Relaxed structures from a DFT study of the ligand transfer F* + HBr → Br* + HF, which hands Br to a top Zn atom (originally bonded to 5 F) on ZnF2(110)

They can include metastable forms and reference structures, such as a clean host or a free molecule. Learned potentials proposed many of the starting structures, and made any amorphous part.

A slab (96 F and 48 Zn atoms), relaxed in r2SCAN+rVV10 with the first 40 atoms held:
144
Lattice="13.2354 0 0 6.6177 12.4841 0 0 0 25" pbc="T T F"
F 0.038 0 6
F 6.654 0 6
F 6.655 3.121 6
F 13.273 3.121 6
F 6.655 6.242 6
F 13.272 6.242 6
F 6.656 9.364 6
F 13.272 9.363 6
F 4.474 1.561 6.997
F 11.092 1.561 6.997
F 4.474 4.682 6.997
F 11.091 4.682 6.997
F 4.474 7.803 6.997
F 11.091 7.803 6.997
F 11.091 10.924 6.997
F 17.709 10.924 6.997
Zn 6.56 1.561 7.133
Zn 13.178 1.561 7.133
Zn 6.56 4.682 7.133
Zn 13.178 4.682 7.133
Zn 6.56 7.803 7.133
Zn 13.178 7.803 7.133
Zn 6.56 10.924 7.133
Zn 13.178 10.924 7.133
F 2.024 1.561 7.246
F 8.642 1.561 7.245
F 8.642 4.682 7.246
F 15.259 4.682 7.246
F 8.642 7.803 7.246
F 15.259 7.803 7.245
F 8.642 10.924 7.246
F 15.259 10.924 7.246
Zn 3.267 0 7.311
Zn 9.885 0 7.311
Zn 3.267 3.121 7.311
Zn 9.884 3.121 7.311
Zn 9.884 6.242 7.311
Zn 16.502 6.242 7.311
Zn 9.884 9.363 7.311
Zn 16.502 9.363 7.311
F 6.462 0.001 8.56
F 13.08 0.001 8.561
F 6.463 3.122 8.561
F 13.08 3.122 8.561
F 6.462 6.243 8.561
F 13.08 6.243 8.56
F 6.463 9.364 8.561
F 13.08 9.364 8.561
F 3.409 0 9.265
F 10.026 0.001 9.265
F 3.408 3.122 9.265
F 10.026 3.122 9.265
F 3.409 6.243 9.265
F 10.026 6.242 9.265
F 10.026 9.363 9.265
F 16.643 9.364 9.265
F 1.325 1.561 10.44
F 7.943 1.561 10.44
F 7.943 4.682 10.44
F 14.561 4.683 10.44
F 7.943 7.803 10.441
F 14.56 7.803 10.44
F 7.943 10.925 10.441
F 14.56 10.924 10.44
Zn 0.003 0.001 10.561
Zn 6.621 0.001 10.561
Zn 3.312 1.561 10.559
Zn 9.93 1.561 10.559
Zn 6.622 3.122 10.561
Zn 13.239 3.122 10.561
Zn 3.312 4.682 10.559
Zn 9.93 4.682 10.56
Zn 6.62 6.243 10.561
Zn 13.238 6.243 10.561
Zn 9.93 7.803 10.559
Zn 16.547 7.803 10.559
Zn 6.621 9.364 10.562
Zn 13.239 9.364 10.561
Zn 9.93 10.924 10.559
Zn 16.547 10.924 10.559
F 5.299 1.562 10.681
F 11.917 1.561 10.68
F 5.299 4.682 10.681
F 11.917 4.682 10.681
F 5.299 7.803 10.681
F 11.917 7.803 10.681
F 11.917 10.924 10.681
F 18.534 10.924 10.681
F 3.218 0 11.854
F 9.835 0 11.854
F 3.216 3.122 11.854
F 9.834 3.121 11.854
F 9.835 6.243 11.854
F 16.453 6.243 11.854
F 9.834 9.364 11.854
F 16.452 9.364 11.854
F 0.159 0.001 12.561
F 6.777 0.001 12.561
F 6.779 3.122 12.562
F 13.397 3.122 12.56
F 6.778 6.242 12.561
F 13.396 6.243 12.561
F 6.779 9.364 12.562
F 13.396 9.363 12.561
Zn 3.361 0 13.807
Zn 9.978 0 13.807
Zn 3.354 3.121 13.807
Zn 9.974 3.121 13.807
Zn 3.361 6.242 13.807
Zn 9.977 6.242 13.807
Zn 9.975 9.363 13.807
Zn 16.592 9.363 13.807
F 4.601 1.563 13.879
F 11.219 1.561 13.877
F 4.601 4.681 13.878
F 11.219 4.68 13.876
F 4.602 7.804 13.877
F 11.219 7.803 13.878
F 11.219 10.922 13.878
F 17.836 10.923 13.88
Zn 6.682 1.561 13.99
Zn 13.3 1.56 13.988
Zn 6.682 4.681 13.99
Zn 13.299 4.681 13.989
Zn 6.683 7.803 13.99
Zn 13.3 7.802 13.99
Zn 6.683 10.923 13.991
Zn 13.301 10.923 13.989
F 2.151 1.559 14.121
F 8.769 1.56 14.123
F 8.769 4.683 14.124
F 15.385 4.683 14.122
F 8.768 7.802 14.122
F 15.387 7.801 14.123
F 8.769 10.925 14.122
F 15.386 10.925 14.121
F 6.588 0 15.124
F 13.211 0 15.125
F 6.594 3.121 15.124
F 13.211 3.12 15.123
F 6.591 6.242 15.124
F 13.206 6.241 15.124
F 6.593 9.362 15.125
F 13.213 9.363 15.124

A slab (1 Br, 96 F, 1 H and 48 Zn atoms), relaxed in r2SCAN+rVV10 with the first 40 atoms held:
146
Lattice="13.2354 0 0 6.6177 12.4841 0 0 0 25" pbc="T T F"
F 0.038 0 6
F 6.654 0 6
F 6.655 3.121 6
F 13.273 3.121 6
F 6.655 6.242 6
F 13.272 6.242 6
F 6.656 9.364 6
F 13.272 9.363 6
F 4.474 1.561 6.997
F 11.092 1.561 6.997
F 4.474 4.682 6.997
F 11.091 4.682 6.997
F 4.474 7.803 6.997
F 11.091 7.803 6.997
F 11.091 10.924 6.997
F 17.709 10.924 6.997
Zn 6.56 1.561 7.133
Zn 13.178 1.561 7.133
Zn 6.56 4.682 7.133
Zn 13.178 4.682 7.133
Zn 6.56 7.803 7.133
Zn 13.178 7.803 7.133
Zn 6.56 10.924 7.133
Zn 13.178 10.924 7.133
F 2.024 1.561 7.246
F 8.642 1.561 7.245
F 8.642 4.682 7.246
F 15.259 4.682 7.246
F 8.642 7.803 7.246
F 15.259 7.803 7.245
F 8.642 10.924 7.246
F 15.259 10.924 7.246
Zn 3.267 0 7.311
Zn 9.885 0 7.311
Zn 3.267 3.121 7.311
Zn 9.884 3.121 7.311
Zn 9.884 6.242 7.311
Zn 16.502 6.242 7.311
Zn 9.884 9.363 7.311
Zn 16.502 9.363 7.311
F 6.471 0 8.557
F 6.472 3.122 8.555
F 13.09 3.121 8.555
F 13.088 6.243 8.557
F 6.468 6.257 8.552
F 6.473 9.363 8.565
F 13.089 9.364 8.56
F 19.703 12.47 8.552
F 3.383 3.127 9.26
F 10.001 3.116 9.26
F 3.398 6.245 9.268
F 9.98 6.283 9.269
F 9.96 9.363 9.294
F 16.641 9.363 9.267
F 9.981 12.445 9.269
F 16.632 12.481 9.268
F 1.31 1.571 10.439
F 7.927 4.671 10.438
Zn 13.222 0.018 10.529
Zn 3.304 1.56 10.524
F 7.937 1.553 10.461
Zn 9.922 4.683 10.522
F 14.555 4.69 10.462
Zn 6.604 6.224 10.529
F 14.557 7.803 10.455
F 14.557 10.924 10.455
F 5.293 1.563 10.639
Zn 9.917 1.558 10.567
F 11.899 1.577 10.623
Zn 6.611 3.113 10.564
Zn 13.229 3.13 10.565
Zn 3.299 4.684 10.568
F 5.281 4.665 10.623
F 11.911 4.68 10.637
Zn 13.22 6.247 10.559
F 7.91 7.816 10.555
Zn 9.916 7.829 10.644
Zn 16.535 7.803 10.559
Zn 6.595 9.363 10.561
Zn 13.223 9.363 10.564
F 7.91 10.911 10.554
Zn 9.917 10.897 10.641
Zn 16.535 10.925 10.56
Zn 13.221 12.48 10.559
F 5.292 7.806 10.679
F 11.91 7.805 10.658
F 11.91 10.922 10.658
F 18.527 10.921 10.678
F 3.237 0.048 11.826
F 3.226 3.121 11.849
F 9.844 3.122 11.849
F 9.856 6.193 11.826
F 16.493 6.252 11.872
F 16.479 9.364 11.863
F 16.493 12.475 11.873
F 9.9 9.364 11.958
F 13.253 0.1 12.523
F 6.633 6.141 12.522
F 6.745 0.006 12.557
F 6.721 3.111 12.572
F 13.341 3.132 12.571
F 13.364 6.237 12.556
F 13.387 9.363 12.557
F 6.58 9.364 12.653
Zn 3.321 0.017 13.787
Zn 3.328 3.127 13.804
Zn 9.945 3.115 13.804
Zn 3.337 6.247 13.828
Zn 9.938 6.225 13.787
Zn 6.643 7.708 13.829
F 8.638 7.721 13.781
F 11.19 7.734 13.839
Zn 16.529 9.363 13.812
Zn 6.643 11.018 13.832
F 8.639 11.006 13.791
F 11.19 10.991 13.841
Zn 16.573 12.479 13.829
F 4.569 1.58 13.913
F 11.186 4.662 13.915
Zn 6.649 1.551 13.995
F 11.189 1.551 13.953
Zn 13.267 1.592 14.025
F 4.57 4.692 13.954
Zn 6.649 4.65 14.027
Zn 13.266 4.692 13.996
F 4.598 7.84 13.989
Zn 13.24 7.798 13.983
Zn 9.966 9.362 14.035
Zn 13.241 10.929 13.984
F 17.833 10.886 13.991
F 2.106 1.574 14.099
F 8.737 1.559 14.09
F 8.723 4.668 14.101
F 15.354 4.683 14.086
F 15.361 7.792 14.102
F 15.361 10.934 14.102
F 13.225 6.246 15.131
F 6.589 6.272 15.104
F 13.185 9.363 15.106
F 13.223 12.482 15.131
F 19.825 12.457 15.105
F 6.58 3.101 15.154
F 13.207 3.141 15.154
F 6.806 9.362 15.292
H 7.73 9.358 15.777
Br 9.492 9.351 16.385

A slab (1 Br, 95 F and 48 Zn atoms), relaxed in r2SCAN+rVV10 with the first 40 atoms held:
144
Lattice="13.2354 0 0 6.6177 12.4841 0 0 0 25" pbc="T T F"
F 0.038 0 6
F 6.654 0 6
F 6.655 3.121 6
F 13.273 3.121 6
F 6.655 6.242 6
F 13.272 6.242 6
F 6.656 9.364 6
F 13.272 9.363 6
F 4.474 1.561 6.997
F 11.092 1.561 6.997
F 4.474 4.682 6.997
F 11.091 4.682 6.997
F 4.474 7.803 6.997
F 11.091 7.803 6.997
F 11.091 10.924 6.997
F 17.709 10.924 6.997
Zn 6.56 1.561 7.133
Zn 13.178 1.561 7.133
Zn 6.56 4.682 7.133
Zn 13.178 4.682 7.133
Zn 6.56 7.803 7.133
Zn 13.178 7.803 7.133
Zn 6.56 10.924 7.133
Zn 13.178 10.924 7.133
F 2.024 1.561 7.246
F 8.642 1.561 7.245
F 8.642 4.682 7.246
F 15.259 4.682 7.246
F 8.642 7.803 7.246
F 15.259 7.803 7.245
F 8.642 10.924 7.246
F 15.259 10.924 7.246
Zn 3.267 0 7.311
Zn 9.885 0 7.311
Zn 3.267 3.121 7.311
Zn 9.884 3.121 7.311
Zn 9.884 6.242 7.311
Zn 16.502 6.242 7.311
Zn 9.884 9.363 7.311
Zn 16.502 9.363 7.311
F 6.51 0.007 8.555
F 6.48 3.131 8.562
F 13.107 3.121 8.559
F 6.488 6.242 8.571
F 13.12 6.242 8.559
F 6.479 9.354 8.562
F 13.106 9.363 8.559
F 19.746 12.477 8.556
F 3.311 0.016 9.263
F 3.338 3.132 9.272
F 9.923 3.145 9.266
F 3.327 6.242 9.273
F 9.905 6.242 9.286
F 9.923 9.34 9.266
F 16.573 9.353 9.272
F 16.546 12.469 9.263
Zn 9.902 1.549 10.526
F 1.288 1.585 10.548
F 7.906 1.574 10.543
F 7.906 10.911 10.542
Zn 9.902 10.935 10.527
F 14.524 10.9 10.548
Zn 6.596 0.001 10.562
Zn 13.214 -0.001 10.562
F 5.254 1.542 10.569
F 11.893 1.536 10.556
Zn 3.272 1.574 10.572
Zn 6.553 3.115 10.555
Zn 13.167 3.126 10.567
Zn 3.263 4.687 10.57
F 5.254 4.699 10.621
F 7.883 4.684 10.594
Zn 9.881 4.694 10.618
F 11.876 4.694 10.576
F 14.515 4.681 10.553
Zn 6.567 6.242 10.583
Zn 13.184 6.242 10.571
F 5.254 7.786 10.621
F 7.883 7.8 10.594
Zn 9.881 7.79 10.619
F 11.876 7.79 10.576
F 14.515 7.804 10.553
Zn 16.498 7.798 10.57
Zn 6.553 9.37 10.555
Zn 13.167 9.359 10.568
F 11.893 10.948 10.556
Zn 16.508 10.911 10.573
F 18.489 10.943 10.57
F 10.03 3.065 11.814
F 10.03 9.419 11.814
F 3.25 0.009 11.853
F 3.283 3.136 11.88
F 9.93 6.242 11.918
F 16.483 6.242 11.882
F 16.518 9.349 11.881
F 16.485 12.476 11.854
F 13.219 0.02 12.571
F 6.43 3.052 12.552
F 13.13 3.152 12.582
F 13.169 6.242 12.594
F 13.132 9.333 12.582
F 6.43 9.433 12.552
F 13.22 12.465 12.57
F 6.477 6.242 12.67
F 8.581 4.485 13.477
F 8.581 7.999 13.475
Zn 3.225 0.02 13.809
Zn 3.311 3.144 13.837
Zn 9.954 3.094 13.77
Zn 16.44 6.242 13.836
Zn 16.546 9.341 13.837
Zn 9.953 9.39 13.77
Zn 16.46 12.464 13.81
Zn 6.606 4.604 13.93
Zn 9.577 6.242 13.919
Zn 6.606 7.881 13.93
Zn 6.575 1.52 13.999
F 11.118 1.51 14.02
F 2.029 1.605 13.999
F 8.657 1.561 13.985
Zn 13.193 1.581 14.006
Zn 13.108 4.699 14.019
F 15.271 4.658 14.024
Zn 13.107 7.786 14.02
F 15.271 7.826 14.025
F 8.658 10.924 13.984
Zn 13.193 10.903 14.007
F 15.265 10.879 14
Zn 6.575 10.965 13.999
F 11.118 10.973 14.019
F 4.484 1.553 14.058
F 4.529 4.737 14.109
F 4.53 7.748 14.108
F 17.719 10.931 14.059
F 10.976 4.736 14.165
F 10.975 7.748 14.166
F 6.572 3.094 15.127
F 13.119 3.139 15.145
F 13.12 9.345 15.146
F 6.575 9.39 15.127
F 13.239 0.024 15.151
F 13.245 6.242 15.159
F 13.239 12.46 15.151
Br 7.588 6.242 15.669

A slab (1 Br, 95 F and 48 Zn atoms), relaxed in r2SCAN+rVV10 with the first 40 atoms held:
144
Lattice="13.2354 0 0 6.6177 12.4841 0 0 0 30" pbc="T T F"
F 0.038 0 6
F 6.654 0 6
F 6.655 3.121 6
F 13.273 3.121 6
F 6.655 6.242 6
F 13.272 6.242 6
F 6.656 9.364 6
F 13.272 9.363 6
F 4.474 1.561 6.997
F 11.092 1.561 6.997
F 4.474 4.682 6.997
F 11.091 4.682 6.997
F 4.474 7.803 6.997
F 11.091 7.803 6.997
F 11.091 10.924 6.997
F 17.709 10.924 6.997
Zn 6.56 1.561 7.133
Zn 13.178 1.561 7.133
Zn 6.56 4.682 7.133
Zn 13.178 4.682 7.133
Zn 6.56 7.803 7.133
Zn 13.178 7.803 7.133
Zn 6.56 10.924 7.133
Zn 13.178 10.924 7.133
F 2.024 1.561 7.246
F 8.642 1.561 7.245
F 8.642 4.682 7.246
F 15.259 4.682 7.246
F 8.642 7.803 7.246
F 15.259 7.803 7.245
F 8.642 10.924 7.246
F 15.259 10.924 7.246
Zn 3.267 0 7.312
Zn 9.885 0 7.311
Zn 3.267 3.121 7.311
Zn 9.884 3.121 7.311
Zn 9.884 6.242 7.312
Zn 16.502 6.242 7.311
Zn 9.884 9.363 7.312
Zn 16.502 9.363 7.311
F 13.055 0.006 8.554
F 6.455 3.123 8.56
F 13.089 3.125 8.557
F 6.446 6.243 8.558
F 13.092 6.243 8.56
F 6.455 9.362 8.56
F 13.089 9.36 8.557
F 13.055 12.479 8.554
F 3.431 0.014 9.259
F 3.401 3.13 9.269
F 10.046 3.143 9.262
F 3.408 6.243 9.269
F 10.038 6.242 9.281
F 10.047 9.342 9.262
F 16.636 9.355 9.269
F 16.665 12.471 9.259
F 1.329 1.548 10.408
F 7.927 1.543 10.389
F 7.945 4.696 10.426
F 7.945 7.789 10.426
F 7.928 10.942 10.388
F 14.564 10.937 10.408
Zn 9.921 1.552 10.521
Zn 13.251 3.113 10.543
F 14.563 4.7 10.467
F 14.563 7.785 10.468
Zn 13.251 9.372 10.543
Zn 9.921 10.933 10.521
Zn 6.606 0.001 10.551
Zn 13.223 0 10.551
Zn 3.313 1.572 10.565
Zn 6.642 3.126 10.56
Zn 3.322 4.686 10.564
Zn 9.938 4.695 10.61
Zn 6.627 6.243 10.56
Zn 13.239 6.242 10.564
Zn 9.939 7.79 10.61
Zn 16.557 7.798 10.564
Zn 6.642 9.359 10.559
Zn 16.549 10.913 10.565
F 5.3 1.579 10.697
F 11.913 1.567 10.69
F 5.306 4.681 10.694
F 11.939 4.684 10.683
F 5.306 7.804 10.693
F 11.939 7.801 10.683
F 11.914 10.918 10.69
F 18.535 10.907 10.697
F 3.21 0.008 11.842
F 9.702 3.073 11.801
F 9.703 9.412 11.801
F 16.444 12.476 11.841
F 3.206 3.135 11.865
F 9.834 6.243 11.911
F 16.468 6.242 11.871
F 16.441 9.351 11.865
F 13.51 3.059 12.529
F 13.51 9.426 12.53
F 6.781 0.021 12.552
F 6.823 3.149 12.566
F 6.781 6.243 12.576
F 13.429 6.242 12.648
F 6.821 9.336 12.565
F 6.78 12.464 12.552
F 11.277 4.484 13.412
F 11.278 8.001 13.412
Zn 9.919 3.091 13.748
Zn 9.919 9.394 13.748
Zn 3.39 0.023 13.792
F 11.22 1.547 13.836
Zn 3.317 3.144 13.818
Zn 3.392 6.242 13.82
Zn 16.554 9.34 13.818
F 11.22 10.938 13.837
Zn 16.625 12.462 13.792
F 4.607 1.603 13.864
Zn 13.253 4.602 13.9
F 4.59 4.667 13.931
Zn 10.271 6.242 13.899
F 4.59 7.818 13.931
Zn 13.253 7.883 13.901
F 17.843 10.882 13.862
Zn 13.3 1.518 13.971
Zn 6.684 1.584 13.985
Zn 6.765 4.7 13.999
Zn 6.766 7.785 13.998
Zn 6.683 10.901 13.985
Zn 13.3 10.967 13.971
F 8.767 1.52 14.12
F 2.159 1.559 14.148
F 15.395 10.926 14.149
F 8.767 10.965 14.117
F 8.898 4.726 14.194
F 15.33 4.728 14.153
F 8.898 7.759 14.194
F 15.33 7.756 14.153
F 6.555 0.025 15.12
F 6.669 3.143 15.124
F 13.217 3.091 15.094
F 6.597 6.243 15.134
F 6.668 9.341 15.123
F 13.219 9.394 15.095
F 19.787 12.459 15.12
Br 12.245 6.242 15.624

A slab (1 Br, 95 F and 48 Zn atoms), relaxed in r2SCAN+rVV10 with the first 40 atoms held:
144
Lattice="13.2354 0 0 6.6177 12.4841 0 0 0 30" pbc="T T F"
F 0.038 0 6
F 6.654 0 6
F 6.655 3.121 6
F 13.273 3.121 6
F 6.655 6.242 6
F 13.272 6.242 6
F 6.656 9.364 6
F 13.272 9.363 6
F 4.474 1.561 6.997
F 11.092 1.561 6.997
F 4.474 4.682 6.997
F 11.091 4.682 6.997
F 4.474 7.803 6.997
F 11.091 7.803 6.997
F 11.091 10.924 6.997
F 17.709 10.924 6.997
Zn 6.56 1.561 7.133
Zn 13.178 1.561 7.133
Zn 6.56 4.682 7.133
Zn 13.178 4.682 7.133
Zn 6.56 7.803 7.133
Zn 13.178 7.803 7.133
Zn 6.56 10.924 7.133
Zn 13.178 10.924 7.133
F 2.024 1.561 7.246
F 8.642 1.561 7.245
F 8.642 4.682 7.246
F 15.259 4.682 7.246
F 8.642 7.803 7.246
F 15.259 7.803 7.245
F 8.642 10.924 7.246
F 15.259 10.924 7.246
Zn 3.267 0 7.312
Zn 9.885 0 7.311
Zn 3.267 3.121 7.311
Zn 9.884 3.121 7.311
Zn 9.884 6.242 7.312
Zn 16.502 6.242 7.311
Zn 9.884 9.363 7.312
Zn 16.502 9.363 7.311
F 13.084 3.117 8.547
F 13.083 6.249 8.542
F 6.44 0.002 8.556
F 13.05 0.001 8.556
F 6.462 3.126 8.564
F 6.455 6.24 8.564
F 6.456 9.357 8.562
F 13.07 9.364 8.553
F 3.438 0.009 9.258
F 10.043 0.004 9.261
F 3.424 3.123 9.264
F 10.028 3.144 9.279
F 3.427 6.244 9.264
F 10.027 6.234 9.29
F 10.04 9.337 9.262
F 16.662 9.36 9.263
F 1.331 1.538 10.383
F 7.925 1.548 10.412
F 7.958 4.694 10.449
F 14.576 4.686 10.409
F 7.942 7.79 10.445
F 14.572 7.81 10.403
F 7.926 10.938 10.39
F 14.557 10.934 10.395
Zn 9.917 1.565 10.546
Zn 13.261 3.109 10.531
Zn 13.26 6.248 10.521
Zn 13.244 9.372 10.54
Zn 9.918 10.928 10.521
Zn 16.543 10.918 10.548
Zn 6.605 0 10.554
Zn 13.221 0 10.555
Zn 3.316 1.565 10.559
Zn 6.647 3.129 10.565
Zn 3.328 4.684 10.551
Zn 9.955 4.69 10.648
F 11.951 4.681 10.629
Zn 6.636 6.238 10.567
Zn 9.936 7.783 10.607
Zn 16.561 7.803 10.556
Zn 6.635 9.361 10.562
F 5.302 1.581 10.709
F 11.911 1.575 10.702
F 5.311 4.681 10.705
F 5.31 7.796 10.709
F 11.936 7.798 10.699
F 11.91 10.92 10.688
F 18.53 10.911 10.699
F 3.191 0.006 11.841
F 9.732 9.408 11.804
F 16.424 12.468 11.831
F 3.185 3.131 11.85
F 9.693 3.072 11.866
F 16.446 6.241 11.853
F 9.848 6.255 11.943
F 16.418 9.355 11.853
F 13.565 3.045 12.51
F 13.534 6.271 12.531
F 13.489 9.41 12.53
F 6.817 3.167 12.583
F 6.801 6.205 12.592
F 6.812 9.356 12.565
F 6.787 12.472 12.555
F 13.387 12.481 12.557
F 11.342 4.514 13.243
F 11.264 8.03 13.537
Zn 3.369 0.024 13.792
F 11.229 1.481 13.795
F 4.579 1.589 13.812
Zn 3.275 3.128 13.8
Zn 10.063 3.057 13.81
Zn 13.271 4.649 13.826
Zn 3.363 6.254 13.8
Zn 16.544 9.338 13.805
Zn 9.849 9.414 13.757
Zn 16.554 12.437 13.782
F 4.529 4.659 13.862
Zn 10.473 6.269 13.892
F 4.573 7.825 13.854
Zn 13.275 7.834 13.881
F 11.187 10.925 13.852
F 17.81 10.894 13.862
Zn 13.295 1.54 13.975
Zn 6.673 1.555 13.97
Zn 6.603 4.685 14.002
Zn 6.755 7.794 13.992
Zn 6.647 10.922 13.99
Zn 13.259 10.917 13.991
F 8.751 1.496 14.103
F 8.729 11.001 14.134
F 2.136 1.57 14.2
F 15.307 4.732 14.17
F 15.327 7.748 14.188
F 8.832 7.814 14.16
F 15.353 10.885 14.156
F 12.471 6.225 14.832
F 13.077 3.157 15.039
F 13.159 0.001 15.127
F 6.483 3.11 15.112
F 6.401 6.254 15.113
F 13.194 9.321 15.101
F 6.608 9.354 15.119
F 13.141 12.481 15.113
Br 9.122 4.741 15.228

A slab (1 Br, 95 F and 48 Zn atoms), relaxed in r2SCAN+rVV10 with the first 40 atoms held:
144
Lattice="13.2354 0 0 6.6177 12.4841 0 0 0 30" pbc="T T F"
F 0.038 0 6
F 6.654 0 6
F 6.655 3.121 6
F 13.273 3.121 6
F 6.655 6.242 6
F 13.272 6.242 6
F 6.656 9.364 6
F 13.272 9.363 6
F 4.474 1.561 6.997
F 11.092 1.561 6.997
F 4.474 4.682 6.997
F 11.091 4.682 6.997
F 4.474 7.803 6.997
F 11.091 7.803 6.997
F 11.091 10.924 6.997
F 17.709 10.924 6.997
Zn 6.56 1.561 7.133
Zn 13.178 1.561 7.133
Zn 6.56 4.682 7.133
Zn 13.178 4.682 7.133
Zn 6.56 7.803 7.133
Zn 13.178 7.803 7.133
Zn 6.56 10.924 7.133
Zn 13.178 10.924 7.133
F 2.024 1.561 7.246
F 8.642 1.561 7.245
F 8.642 4.682 7.246
F 15.259 4.682 7.246
F 8.642 7.803 7.246
F 15.259 7.803 7.245
F 8.642 10.924 7.246
F 15.259 10.924 7.246
Zn 3.267 0 7.312
Zn 9.885 0 7.311
Zn 3.267 3.121 7.311
Zn 9.884 3.121 7.311
Zn 9.884 6.242 7.312
Zn 16.502 6.242 7.311
Zn 9.884 9.363 7.312
Zn 16.502 9.363 7.311
F 6.453 0.004 8.559
F 13.063 -0.001 8.557
F 6.461 3.124 8.564
F 13.077 3.117 8.551
F 6.461 6.24 8.564
F 13.077 6.247 8.551
F 6.453 9.36 8.559
F 13.064 9.365 8.557
F 3.435 0.003 9.261
F 10.036 0.012 9.262
F 3.431 3.12 9.262
F 10.029 3.132 9.279
F 3.431 6.243 9.262
F 10.029 6.232 9.279
F 10.036 9.352 9.262
F 16.67 9.361 9.261
F 1.335 1.546 10.393
F 7.939 1.56 10.432
F 7.959 4.682 10.434
F 14.575 4.682 10.399
F 7.939 7.803 10.432
F 14.57 7.817 10.393
F 7.939 10.925 10.408
F 14.557 10.923 10.408
Zn 13.26 3.116 10.54
Zn 13.26 6.248 10.54
Zn 9.927 10.925 10.541
Zn 16.545 10.923 10.541
Zn 0.001 0 10.555
Zn 6.62 0 10.555
Zn 3.321 1.561 10.556
Zn 9.928 1.57 10.567
Zn 6.641 3.127 10.565
Zn 3.325 4.682 10.551
Zn 9.952 4.682 10.617
Zn 6.64 6.237 10.565
Zn 9.929 7.793 10.568
Zn 16.556 7.803 10.555
Zn 6.621 9.364 10.556
Zn 13.237 9.363 10.555
F 5.309 1.574 10.709
F 11.92 1.57 10.701
F 5.312 4.682 10.706
F 11.94 4.682 10.656
F 5.309 7.79 10.709
F 11.92 7.794 10.701
F 11.916 10.925 10.69
F 18.534 10.923 10.69
F 3.192 0.001 11.845
F 3.191 3.123 11.843
F 16.428 6.241 11.844
F 9.807 9.379 11.83
F 16.427 9.363 11.844
F 16.427 12.469 11.831
F 9.77 3.102 11.894
F 9.773 6.261 11.895
F 13.525 3.08 12.524
F 13.523 6.283 12.525
F 6.835 3.166 12.583
F 6.834 6.198 12.583
F 6.796 9.368 12.556
F 13.434 9.374 12.552
F 6.814 12.474 12.552
F 13.412 12.481 12.555
F 11.328 4.678 13.377
Zn 3.36 0.012 13.796
F 11.249 1.474 13.776
F 4.596 1.559 13.795
Zn 3.335 3.116 13.793
Zn 10.151 3.083 13.839
F 4.557 4.681 13.803
Zn 3.341 6.249 13.793
Zn 10.16 6.279 13.84
F 4.596 7.808 13.797
F 11.249 7.893 13.772
Zn 9.926 9.396 13.781
Zn 16.59 9.352 13.795
Zn 16.549 12.452 13.781
Zn 13.304 4.681 13.89
F 11.209 10.927 13.858
F 17.826 10.917 13.861
Zn 13.316 1.547 13.967
Zn 6.698 1.558 13.969
Zn 6.599 4.681 14.001
Zn 6.7 7.804 13.969
Zn 13.315 7.816 13.966
Zn 6.667 10.926 13.989
Zn 13.284 10.921 13.988
F 8.777 1.531 14.105
F 8.778 7.83 14.104
F 15.37 10.89 14.133
F 8.754 10.961 14.134
F 2.152 1.573 14.189
F 15.361 4.683 14.168
F 15.387 7.788 14.189
F 13.009 3.138 15.035
F 12.996 6.225 15.032
F 6.571 0.005 15.112
F 13.206 0.004 15.123
F 6.419 3.104 15.106
F 6.417 6.258 15.106
F 6.582 9.357 15.114
F 13.21 9.358 15.122
Br 9.064 4.683 15.277
